Relaxed surfaces of Ge5Si11 (P1)

Miller indices refer to the conventional cell with roughly a = 6.8 Å, b = 10.4 Å, c = 10.4 Å, alpha = 81.8°, beta = 83.7°, gamma = 70.9°. A slab's termination, or an adsorbate's site, needn't be the most stable one. Unless it was free, the lattice is the bulk crystal's, which may come from another functional.

A (313) slab (60 Ge and 132 Si atoms), relaxed in r2SCAN with the first 64 atoms held:
192
Lattice="11.6838 0 0 -1.3012 29.3732 0 0 0 23.7098" pbc="T T F"
Ge 8.418 3.179 10.848
Si 7.784 22.039 10.845
Si -0.633 27.086 10.847
Si 1.984 1.382 10.896
Si 6.453 1.802 10.879
Si 1.332 3.662 10.907
Si 3.253 5.024 10.859
Ge 7.763 5.524 10.879
Ge 9.781 6.909 10.881
Ge 2.593 7.338 10.881
Si 4.545 8.734 10.863
Si 9.092 9.197 10.854
Ge 11.086 10.524 10.879
Si 3.9 11.007 10.893
Si 5.839 12.357 10.874
Ge 10.442 12.874 10.872
Si 0.712 14.258 10.887
Ge 5.186 14.672 10.89
Si 7.144 16.058 10.909
Si 0.05 16.53 10.902
Si 1.959 17.915 10.918
Ge 6.471 18.354 10.89
Ge 8.481 19.755 10.885
Si 1.33 20.19 10.917
Si 3.252 21.565 10.879
Ge 9.74 23.427 10.907
Si 2.602 23.852 10.885
Si 4.499 25.255 10.883
Si 9.115 25.74 10.858
Si 3.888 27.536 10.893
Si 5.812 28.909 10.903
Si -1.225 29.366 10.873
Ge 10.437 0.427 12.826
Si 3.252 0.91 12.84
Si 5.191 2.261 12.822
Ge 9.794 2.777 12.82
Si 0.064 4.161 12.834
Ge 4.538 4.575 12.838
Si 11.086 6.433 12.849
Ge 5.822 8.257 12.838
Ge 7.833 9.658 12.832
Si 2.604 11.468 12.827
Si 7.136 11.942 12.792
Si 1.954 13.755 12.833
Si 3.851 15.158 12.831
Si 8.467 15.643 12.805
Si 10.403 16.989 12.794
Si 3.24 17.439 12.84
Si 9.811 19.269 12.82
Si 0.035 20.658 12.844
Si 4.504 21.078 12.827
Ge 6.469 22.455 12.795
Si 1.304 24.3 12.806
Ge 5.814 24.801 12.827
Ge 7.832 26.185 12.828
Ge 0.644 26.614 12.828
Si 2.596 28.011 12.811
Si 7.142 28.473 12.802
Si 6.495 5.961 12.857
Si 1.311 7.818 12.865
Si 0.682 10.093 12.864
Ge 9.092 13.33 12.855
Si 5.164 18.812 12.85
Si -0.617 22.938 12.855
Ge 8.71 25.843 6.525
Ge 2.335 1.335 6.614
Ge 8.752 9.311 6.624
Si 8.552 3.087 6.711
Si 10.175 12.992 6.69
Si 7.285 16.01 6.731
Si -0.186 16.688 6.69
Si 8.628 19.584 6.713
Si 1.12 20.29 6.674
Si 4.792 25.192 6.702
Si 6.012 28.889 6.737
Si 3.536 5.116 6.792
Si 4.741 8.769 6.891
Si 6.02 12.372 6.889
Ge 9.409 23.591 7.339
Ge -0.984 27.129 7.322
Si 0.46 0.083 7.444
Ge 1.802 3.619 7.42
Ge 10.614 10.766 7.415
Ge 0.233 14.461 7.449
Si 1.513 18.112 7.421
Ge 4.279 27.417 7.448
Si 6.877 1.671 7.524
Ge 8.015 5.283 7.466
Si 9.432 7.154 7.472
Si 5.64 14.583 7.542
Si 6.921 18.18 7.48
Si 2.906 21.578 7.468
Si 8.038 21.695 7.498
Si 3.03 23.864 7.484
Si 3.094 7.282 7.559
Si 4.339 10.953 7.595
Si 9.637 2.843 8.81
Si 9.675 19.328 8.835
Si 3.204 0.928 8.916
Ge -0.024 4.141 8.936
Si 4.48 4.544 8.905
Si 11.112 6.472 8.904
Si 1.301 7.862 8.888
Si 5.825 8.248 8.93
Si 7.807 9.547 8.92
Si 0.692 10.116 8.885
Si 7.099 11.824 8.92
Ge 9.072 13.233 8.864
Si 1.97 13.784 8.942
Si 3.864 15.15 8.899
Ge 8.377 15.616 8.883
Ge 10.445 17.01 8.888
Ge 3.239 17.45 8.909
Si 5.199 18.805 8.903
Ge 0.061 20.594 8.885
Ge -0.551 22.971 8.922
Ge 5.826 24.798 8.905
Si 7.901 26.11 8.875
Ge 7.108 28.417 8.889
Ge 10.38 0.541 8.954
Si 5.15 2.278 8.953
Si 6.349 5.958 8.988
Si 2.567 11.517 8.96
Si 4.566 21.046 8.98
Si 6.42 22.463 8.963
Si 1.342 24.405 8.959
Si 0.686 26.641 8.957
Si 2.564 28.045 8.974
Si 7.861 5.527 14.724
Si 1.918 17.938 14.732
Si 9.243 25.728 14.746
Si 2.006 1.382 14.805
Si 6.488 1.832 14.755
Ge 8.455 3.21 14.838
Si 1.378 3.658 14.76
Si 9.777 6.917 14.781
Si 2.651 7.283 14.782
Si 4.5 8.736 14.806
Si 9.081 9.201 14.822
Si 11.065 10.533 14.819
Si 3.851 10.982 14.772
Ge 5.822 12.312 14.766
Si 10.522 12.837 14.768
Si 0.776 14.195 14.817
Ge 5.23 14.668 14.755
Ge 7.202 16.138 14.81
Ge 0.027 16.479 14.778
Si 6.395 18.431 14.84
Ge 8.479 19.727 14.818
Si 1.338 20.195 14.785
Si 3.282 21.517 14.797
Ge 7.782 22.137 14.839
Si 9.836 23.448 14.821
Ge 2.613 23.805 14.795
Si 4.522 25.222 14.813
Ge 3.901 27.524 14.806
Ge 5.921 28.914 14.835
Si -1.196 29.366 14.784
Si 3.309 5.023 14.851
Si -0.551 27.114 14.855
Si 10.063 0.56 16.201
Si 11.319 4.235 16.158
Si 0.896 7.886 16.164
Si 2.134 11.57 16.209
Si 8.905 13.606 16.214
Si -0.42 20.756 16.193
Si 0.81 24.395 16.203
Si 7.592 26.383 16.216
Si 2.088 28.049 16.217
Ge 4.731 2.322 16.272
Ge 6.152 5.937 16.318
Si 6.24 8.271 16.282
Si 3.463 15.094 16.259
Si 9.99 17.151 16.25
Ge 3.588 17.429 16.335
Si 5.004 20.969 16.283
Si 6.194 24.567 16.276
Ge 7.528 11.721 16.385
Si 2.965 0.865 16.932
Si 9.687 2.753 16.878
Si 0.491 10.068 16.865
Si -0.846 22.937 16.915
Si 0.443 26.582 16.942
Ge 10.831 6.452 16.959
Si 8.29 15.724 16.98
Si 9.599 19.33 16.971
Si 7.066 28.527 16.98
Ge 4.226 4.597 17.119
Ge 1.652 13.76 17.101
Ge 5.515 18.771 17.14
Ge 8.178 9.446 17.152
Ge 6.755 22.389 17.165

A (144) slab (60 Ge and 132 Si atoms), relaxed in r2SCAN with the first 64 atoms held:
192
Lattice="13.4904 0 0 2.2498 25.4416 0 0 0 23.7127" pbc="T T F"
Ge 13.486 9.557 10.848
Si 11.225 15.134 10.845
Si 15.735 25.416 10.848
Ge 6.741 0.001 10.876
Si 6.776 2.411 10.888
Ge 13.446 2.363 10.871
Si 4.544 3.171 10.904
Si 11.194 3.194 10.878
Si 4.506 5.529 10.861
Si 11.217 5.555 10.894
Si 2.29 6.333 10.85
Si 8.998 6.365 10.888
Ge 2.297 8.726 10.879
Si 8.996 8.739 10.882
Si 6.777 9.551 10.911
Si 6.78 11.92 10.896
Si 13.5 11.946 10.894
Si 4.543 12.672 10.913
Ge 11.233 12.729 10.886
Ge 4.511 15.07 10.921
Si 2.258 15.88 10.85
Si 8.993 15.898 10.889
Ge 2.295 18.269 10.884
Si 8.978 18.259 10.884
Si 6.771 19.083 10.911
Ge 13.48 19.099 10.872
Si 6.813 21.442 10.887
Si 13.477 21.498 10.875
Ge 4.551 22.228 10.881
Si 11.244 22.273 10.878
Si 11.25 24.634 10.856
Ge 4.524 24.669 10.875
Ge 10.106 0.017 12.819
Si 3.44 2.361 12.834
Si 10.104 2.417 12.822
Ge 1.178 3.147 12.829
Si 7.87 3.192 12.826
Ge 1.151 5.588 12.823
Si 7.877 5.553 12.803
Si 12.362 6.335 12.795
Ge 5.617 6.361 12.823
Ge 12.322 8.723 12.818
Si 5.653 8.772 12.835
Si 10.071 9.554 12.825
Si 3.382 11.889 12.808
Si 10.093 11.915 12.841
Si 1.166 12.693 12.797
Si 7.874 12.726 12.836
Si 7.873 15.099 12.829
Ge 14.664 15.087 12.826
Ge 12.362 15.917 12.795
Si 5.656 18.28 12.843
Si 12.376 18.306 12.841
Ge 10.109 19.089 12.833
Si 10.101 21.494 12.792
Si 14.625 22.241 12.797
Si 7.87 22.258 12.837
Si 7.854 24.62 12.831
Ge 14.662 24.63 12.831
Si 3.397 0.001 12.858
Si 3.42 9.531 12.851
Si 5.653 15.912 12.859
Si 3.419 19.032 12.86
Ge 3.387 21.431 12.868
Ge 4.306 22.115 6.547
Si 4.34 3.027 6.65
Ge 2.023 6.187 6.558
Ge 6.54 9.335 6.553
Si 6.604 18.929 6.601
Si 13.613 2.561 6.659
Si 11.425 5.644 6.724
Si 13.714 12.032 6.688
Si 4.288 12.57 6.662
Si 11.477 15.243 6.75
Si 1.987 15.765 6.73
Si 13.703 21.572 6.718
Si 8.839 25.245 6.739
Ge 0.2 0.29 7.419
Ge 6.384 2.088 7.443
Ge 4.18 5.296 7.395
Ge 6.376 11.665 7.395
Ge 11.637 12.947 7.429
Ge 4.089 14.839 7.396
Si 2.035 17.984 7.446
Si 8.636 18.134 7.422
Si 13.699 19.337 7.425
Ge 6.463 21.193 7.379
Si 4.34 24.351 7.449
Si 11.604 3.433 7.458
Si 9.368 6.431 7.498
Si 2.037 8.427 7.462
Si 8.655 8.606 7.455
Si 13.712 9.823 7.471
Si 9.382 15.974 7.489
Si 11.643 22.36 7.47
Si 10.932 24.529 7.493
Ge 1.08 3.211 8.834
Si 1.212 5.674 8.847
Ge 3.451 2.403 8.864
Si 10.117 2.405 8.936
Si 7.895 3.153 8.947
Ge 12.351 6.34 8.903
Ge 5.735 8.721 8.908
Si 12.278 8.741 8.913
Si 3.46 9.513 8.919
Ge 3.442 11.922 8.882
Si 10.086 11.921 8.917
Ge 14.571 12.734 8.887
Si 14.628 15.181 8.881
Ge 5.657 15.913 8.887
Si 12.34 15.885 8.888
Si 12.331 18.237 8.929
Ge 5.733 18.368 8.852
Si 3.428 19.111 8.892
Ge 3.348 21.529 8.851
Si 14.503 22.238 8.873
Si 7.952 24.627 8.863
Si 5.741 25.432 8.928
Si 10.147 0.069 8.974
Si 7.852 5.488 8.973
Si 5.657 6.322 8.952
Si 10.1 9.592 8.969
Si 7.874 12.688 8.95
Si 7.874 15.028 8.962
Ge 10.123 19.111 8.957
Si 10.11 21.479 8.959
Si 7.905 22.273 8.955
Si 14.547 24.598 8.964
Si 6.73 2.413 14.736
Si 4.43 5.467 14.721
Ge 6.693 0.011 14.807
Ge 13.424 2.346 14.837
Si 4.499 3.132 14.796
Si 11.153 3.105 14.824
Ge 11.253 5.517 14.8
Ge 8.922 6.347 14.833
Si 2.269 6.375 14.819
Si 2.395 8.742 14.839
Si 8.988 8.754 14.784
Ge 13.536 9.483 14.845
Si 6.791 9.609 14.751
Si 6.752 11.941 14.758
Ge 13.528 11.989 14.811
Ge 4.49 12.693 14.797
Si 11.187 12.651 14.815
Si 4.514 15.069 14.752
Ge 11.108 15.064 14.753
Si 2.343 15.923 14.767
Si 8.853 15.911 14.83
Si 2.288 18.273 14.799
Si 8.965 18.269 14.81
Si 13.495 18.971 14.807
Si 6.79 19.154 14.757
Ge 13.563 21.421 14.811
Si 6.75 21.494 14.778
Ge 11.203 22.216 14.816
Si 4.537 22.282 14.825
Si 4.53 24.623 14.785
Si 11.183 24.62 14.76
Si 2.34 25.417 14.803
Si 10.324 0.242 16.24
Si 3.765 0.252 16.198
Si 1.528 3.434 16.171
Si 12.767 6.599 16.249
Si 5.208 8.705 16.193
Si 10.503 9.757 16.24
Si 14.465 14.759 16.234
Si 5.997 16.037 16.228
Si 5.284 18.204 16.234
Si 3.002 21.25 16.241
Si 8.216 22.558 16.238
Si 14.405 24.314 16.228
Ge 8.189 3.433 16.304
Ge 5.894 6.461 16.27
Si 2.953 11.65 16.274
Ge 8.252 12.999 16.265
Ge 12.597 16.18 16.292
Si 10.426 19.359 16.251
Si 3.535 2.475 16.859
Si 1.31 5.648 16.852
Si 3.157 9.441 17.006
Si 14.438 12.571 17.042
Si 8.063 15.274 16.992
Ge 3.132 18.968 17.012
Si 14.467 22.111 16.991
Si 8.006 24.766 16.97
Ge 10.341 2.505 17.086
Si 8.032 5.71 17.055
Ge 12.566 8.838 17.103
Ge 10.375 12.019 17.054
Ge 12.56 18.531 17.066
Ge 10.25 21.606 17.098

A (15-1) slab (60 Ge and 132 Si atoms), relaxed in r2SCAN with the first 64 atoms held:
192
Lattice="12.9174 0 0 4.6992 26.5722 0 0 0 23.7303" pbc="T T F"
Si 5.314 7.014 10.844
Si 5.273 11.6 10.848
Si 6.449 0.021 10.939
Si 4.115 0.404 10.898
Si 9.949 1.65 10.887
Si 7.633 2.063 10.927
Ge 0.601 3.275 10.853
Ge 11.125 3.729 10.933
Si 4.151 4.961 10.893
Ge 1.787 5.409 10.874
Si 7.645 6.633 10.904
Ge 11.167 8.307 10.91
Si 8.796 8.695 10.915
Ge 14.667 9.99 10.887
Si 12.316 10.42 10.897
Si 2.967 12.046 10.898
Si 8.848 13.253 10.87
Ge 6.476 13.669 10.856
Ge 12.332 14.947 10.901
Si 9.96 15.333 10.882
Si 2.948 16.615 10.897
Si 13.544 17.031 10.876
Ge 6.463 18.286 10.905
Si 4.096 18.678 10.88
Si 9.96 19.918 10.876
Si 7.646 20.374 10.908
Si 13.533 21.519 10.876
Ge 11.178 21.974 10.861
Si 4.16 23.235 10.888
Ge 14.706 23.61 10.907
Si 7.651 24.908 10.9
Si 5.316 25.303 10.877
Ge 10.589 0.384 12.808
Si 3.571 1.645 12.835
Si 7.062 3.318 12.847
Si 4.727 3.713 12.825
Si 8.225 5.386 12.845
Si 14.059 6.632 12.834
Ge 4.712 8.257 12.801
Si 8.262 9.943 12.84
Ge 5.897 10.391 12.821
Si 9.424 11.996 12.791
Ge 5.86 14.972 12.834
Si 3.509 15.402 12.844
Si 9.383 16.582 12.795
Si 7.077 17.028 12.845
Si 12.959 18.235 12.817
Ge 10.587 18.652 12.804
Ge 3.526 19.929 12.848
Si 14.071 20.315 12.829
Si 7.058 21.597 12.844
Si 4.737 22.013 12.823
Si 8.207 23.66 12.828
Si 14.071 24.9 12.823
Si 4.726 26.501 12.823
Ge 1.2 2.02 12.855
Si 10.559 5.003 12.886
Si 11.744 7.046 12.875
Ge 2.318 8.711 12.88
Si 11.755 11.615 12.852
Ge 2.36 13.289 12.857
Si 12.907 13.677 12.862
Ge 10.574 23.268 12.852
Si 11.757 25.356 12.855
Ge 10.116 19.601 6.544
Ge 11.313 26.323 6.515
Si 10.056 1.36 6.606
Si 14.677 23.811 6.614
Si 1.651 5.512 6.727
Si 5.197 7.257 6.749
Si 5.492 11.296 6.659
Si 9.956 15.558 6.711
Si 6.489 18.036 6.674
Si 5.124 25.499 6.717
Si 8.66 8.87 6.799
Si 12.217 10.586 6.77
Si 13.363 17.184 6.785
Ge 3.228 11.723 7.346
Si 7.86 1.64 7.366
Ge 11.2 3.303 7.39
Ge 6.548 13.34 7.394
Ge 7.8 19.907 7.386
Ge 11.225 21.67 7.394
Si 4.436 0.145 7.466
Si 13.521 3.591 7.519
Ge 3.917 5.367 7.473
Si 7.385 7.045 7.508
Ge 10.943 8.687 7.494
Si 14.4 10.172 7.47
Si 8.864 13.662 7.502
Si 12.137 15.322 7.491
Si 15.556 16.898 7.519
Si 4.332 18.429 7.501
Si 13.552 21.975 7.496
Si 16.843 23.634 7.468
Ge 7.374 25.167 7.459
Si 1.171 6.5 8.835
Ge 14.122 24.788 8.808
Ge 10.595 0.479 8.859
Si 1.27 1.921 8.948
Ge 7.069 3.282 8.915
Ge 10.506 5.037 8.927
Si 8.168 5.406 8.941
Si 11.805 7.028 8.936
Si 4.78 8.261 8.876
Ge 2.387 8.578 8.937
Ge 8.195 9.967 8.935
Si 5.802 10.42 8.883
Si 11.815 11.578 8.906
Si 12.899 13.662 8.922
Si 5.843 14.997 8.927
Si 9.463 16.487 8.859
Ge 7.09 17.05 8.854
Si 12.988 18.222 8.895
Ge 10.582 18.685 8.9
Si 4.732 22.021 8.947
Si 10.506 23.298 8.945
Ge 11.675 25.401 8.894
Si 4.772 26.466 8.874
Si 3.594 1.672 8.988
Si 4.72 3.71 8.962
Si 9.496 12 8.972
Ge 15.265 13.315 8.954
Si 3.536 15.362 8.978
Si 3.557 20.003 8.988
Si 14.156 20.279 8.967
Si 7.036 21.554 8.955
Si 8.194 23.58 9.008
Si 4.129 23.321 14.702
Si 6.48 0.033 14.778
Si 4.162 0.448 14.803
Ge 9.968 1.711 14.811
Si 7.602 2.105 14.809
Si 13.445 3.364 14.775
Si 4.112 4.952 14.761
Ge 1.756 5.424 14.809
Si 7.7 6.662 14.78
Ge 5.352 6.99 14.815
Si 11.152 8.337 14.793
Si 8.832 8.724 14.793
Si 14.592 10.002 14.809
Si 12.287 10.389 14.791
Si 2.976 11.935 14.793
Ge 8.84 13.164 14.843
Si 12.423 14.902 14.822
Ge 10.053 15.325 14.751
Si 15.817 16.653 14.771
Si 13.491 17.004 14.765
Ge 6.457 18.325 14.791
Si 4.092 18.643 14.795
Si 13.513 21.495 14.801
Si 11.192 22.015 14.844
Ge 14.656 23.629 14.78
Ge 7.628 24.957 14.781
Si 5.263 25.367 14.816
Si 11.139 3.81 14.853
Si 5.286 11.513 14.878
Ge 6.392 13.712 14.884
Ge 9.988 19.888 14.85
Si 7.613 20.442 14.852
Si 10.768 0.002 16.221
Ge 1.358 1.691 16.191
Si 4.929 3.327 16.179
Si 8.457 5.005 16.198
Si 11.936 6.692 16.235
Si 15.034 13.519 16.224
Si 16.21 20.236 16.245
Si 4.989 21.768 16.171
Si 8.42 23.258 16.212
Si 11.952 24.952 16.221
Si 2.378 8.389 16.29
Si 4.643 8.705 16.269
Si 8.094 10.344 16.311
Si 11.53 12.035 16.25
Si 3.752 15.114 16.269
Si 7.082 16.604 16.309
Si 9.345 16.95 16.32
Ge 12.726 18.654 16.332
Si 3.647 1.51 16.857
Si 10.659 4.876 16.921
Si 12.836 13.856 16.911
Si 4.765 26.386 16.893
Ge 7.177 3.136 17.007
Si 7.16 21.448 16.964
Ge 10.684 23.068 16.999
Ge 14.199 24.695 17.04
Ge 1.251 6.415 17.107
Ge 5.831 10.621 17.116
Si 5.915 14.732 17.08
Ge 13.981 20.65 17.097
Ge 9.323 12.216 17.18
Ge 10.418 18.929 17.208

A (11-1) slab (30 Ge and 66 Si atoms), relaxed in r2SCAN with the first 32 atoms held:
96
Lattice="10.3042 0 0 -1.4728 12.8331 0 0 0 28.1887" pbc="T T F"
Ge 2.205 0.858 12.004
Si 4.414 4.101 12.05
Si 6.619 7.272 12.074
Ge 8.81 10.455 12.081
Ge 4.458 1.719 12.348
Si 6.599 4.933 12.376
Si 8.808 8.088 12.414
Ge 0.772 11.286 12.401
Si 8.814 0.999 13.281
Si 0.743 4.264 13.312
Si 2.947 7.447 13.33
Ge 5.146 10.641 13.35
Ge 0.709 1.88 13.641
Si 2.942 5.096 13.616
Si 5.145 8.258 13.632
Si 7.354 11.513 13.652
Si 5.146 1.159 14.573
Si 7.357 4.431 14.552
Si -0.725 7.611 14.592
Si 1.491 10.8 14.638
Si 9.554 5.262 14.843
Ge 7.349 2.042 14.86
Si 1.479 8.449 14.903
Si 3.668 11.662 14.941
Si 1.476 1.318 15.844
Si 3.707 4.59 15.791
Ge 5.891 7.77 15.861
Ge 8.103 10.987 15.87
Ge 3.671 2.216 16.127
Si 5.898 5.382 16.142
Si 8.127 8.604 16.167
Si 0.031 11.824 16.185
Ge 2.848 9.801 6.498
Si 8.777 3.46 6.841
Si 6.589 0.295 6.894
Ge 3.225 7.391 7.223
Ge 4.73 10.874 7.613
Ge 0.979 6.607 7.653
Si 8.424 1.362 7.789
Si 0.331 4.338 7.881
Ge 7.145 6.947 7.885
Si 2.869 0.497 7.96
Si 5.072 1.229 8.442
Si 7.417 4.585 8.44
Ge 1.639 10.966 8.422
Si 9.373 7.672 8.545
Si 5.351 3.527 8.622
Si -0.48 9.928 8.658
Si 9.667 0.553 9.538
Si 5.893 10.035 9.501
Si 1.591 3.598 9.627
Si 3.705 6.936 9.556
Si 1.586 1.268 9.764
Si 5.939 7.709 9.849
Ge 8.069 11.016 9.796
Si 3.711 4.61 9.878
Si 5.895 0.756 10.672
Ge 8.055 3.92 10.744
Si 2.191 10.277 10.747
Ge 0.023 7.112 10.787
Ge 4.407 11.192 11.039
Si 8.098 1.526 11.061
Si 0.029 4.709 11.087
Si 2.26 7.949 11.114
Ge -0.022 4.769 17.082
Si 2.181 8.013 17.119
Si 4.396 11.153 17.142
Ge 8.056 1.512 17.165
Ge 2.249 5.62 17.42
Si 4.385 8.813 17.442
Ge 0.044 2.351 17.483
Si 6.594 11.951 17.499
Ge 4.47 1.647 18.396
Si 6.504 4.931 18.375
Si 8.872 8.148 18.356
Si 0.681 11.376 18.403
Si 6.629 2.612 18.739
Ge 8.725 5.775 18.685
Si 0.725 9.036 18.679
Si 2.907 12.104 18.702
Si 2.777 2.813 19.526
Si 7.191 9.283 19.469
Si 5.182 8.125 19.632
Si 3.167 5.093 19.672
Si 7.568 11.549 19.71
Si 0.807 1.637 19.767
Si -0.527 12.175 20.267
Ge 5.396 5.789 20.353
Si 9.401 2.979 20.548
Ge 1.283 6.226 20.516
Si 3.503 9.446 20.519
Si 5.702 12.648 20.537
Si 9.465 5.261 20.931
Si 1.376 8.576 20.905
Ge 7.216 2.152 21.06
Ge 3.528 11.777 21.054

A (11-1) slab (30 Ge and 66 Si atoms), relaxed in r2SCAN with the first 32 atoms held:
96
Lattice="10.3042 0 0 -1.4728 12.8331 0 0 0 28.1887" pbc="T T F"
Ge 2.205 0.858 12.004
Si 4.414 4.101 12.05
Si 6.619 7.272 12.074
Ge 8.81 10.455 12.081
Ge 4.458 1.719 12.348
Si 6.599 4.933 12.376
Si 8.808 8.088 12.414
Ge 0.772 11.286 12.401
Si 8.814 0.999 13.281
Si 0.743 4.264 13.312
Si 2.947 7.447 13.33
Ge 5.146 10.641 13.35
Ge 0.709 1.88 13.641
Si 2.942 5.096 13.616
Si 5.145 8.258 13.632
Si 7.354 11.513 13.652
Si 5.146 1.159 14.573
Si 7.357 4.431 14.552
Si -0.725 7.611 14.592
Si 1.491 10.8 14.638
Si 9.554 5.262 14.843
Ge 7.349 2.042 14.86
Si 1.479 8.449 14.903
Si 3.668 11.662 14.941
Si 1.476 1.318 15.844
Si 3.707 4.59 15.791
Ge 5.891 7.77 15.861
Ge 8.103 10.987 15.87
Ge 3.671 2.216 16.127
Si 5.898 5.382 16.142
Si 8.127 8.604 16.167
Si 0.031 11.824 16.185
Ge 2.866 9.769 6.528
Si 8.758 3.451 6.808
Si 6.587 0.294 6.918
Ge 3.272 7.331 7.167
Ge 1.006 6.581 7.626
Ge 4.73 10.873 7.625
Si 8.421 1.369 7.793
Si 0.321 4.325 7.846
Ge 7.174 6.945 7.888
Si 2.863 0.503 7.956
Si 5.06 1.238 8.446
Si 7.428 4.58 8.441
Ge 1.649 10.976 8.426
Si 5.349 3.536 8.616
Si 9.411 7.653 8.571
Si -0.461 9.916 8.664
Si 9.669 0.551 9.536
Si 3.693 6.942 9.541
Si 5.903 10.032 9.505
Si 1.577 3.608 9.619
Si 1.586 1.274 9.762
Si 5.94 7.706 9.843
Ge 8.08 11.013 9.788
Si 3.705 4.615 9.874
Si 5.895 0.758 10.67
Ge 8.058 3.919 10.744
Si 2.193 10.28 10.749
Ge 0.031 7.105 10.81
Ge 4.41 11.192 11.038
Si 8.099 1.523 11.06
Si 0.029 4.705 11.095
Si 2.263 7.952 11.116
Ge -0.019 4.765 17.08
Si 2.183 8.012 17.116
Si 4.398 11.15 17.141
Ge 8.054 1.513 17.162
Ge 2.249 5.621 17.419
Si 4.386 8.811 17.444
Ge 0.043 2.349 17.481
Si 6.593 11.955 17.498
Ge 4.468 1.643 18.395
Si 6.505 4.929 18.375
Si 8.873 8.141 18.354
Si 0.682 11.372 18.401
Si 6.628 2.609 18.74
Ge 8.731 5.768 18.689
Si 0.724 9.033 18.677
Si 2.91 12.097 18.705
Si 2.779 2.807 19.532
Si 7.197 9.27 19.479
Si 5.184 8.121 19.631
Si 3.168 5.087 19.666
Si 7.564 11.54 19.703
Si 0.804 1.638 19.763
Si -0.533 12.174 20.26
Ge 5.395 5.787 20.353
Ge 1.284 6.218 20.521
Si 3.509 9.448 20.518
Si 5.705 12.644 20.536
Si 9.4 2.979 20.553
Si 9.464 5.26 20.942
Si 1.385 8.569 20.896
Ge 7.216 2.148 21.061
Ge 3.531 11.777 21.059
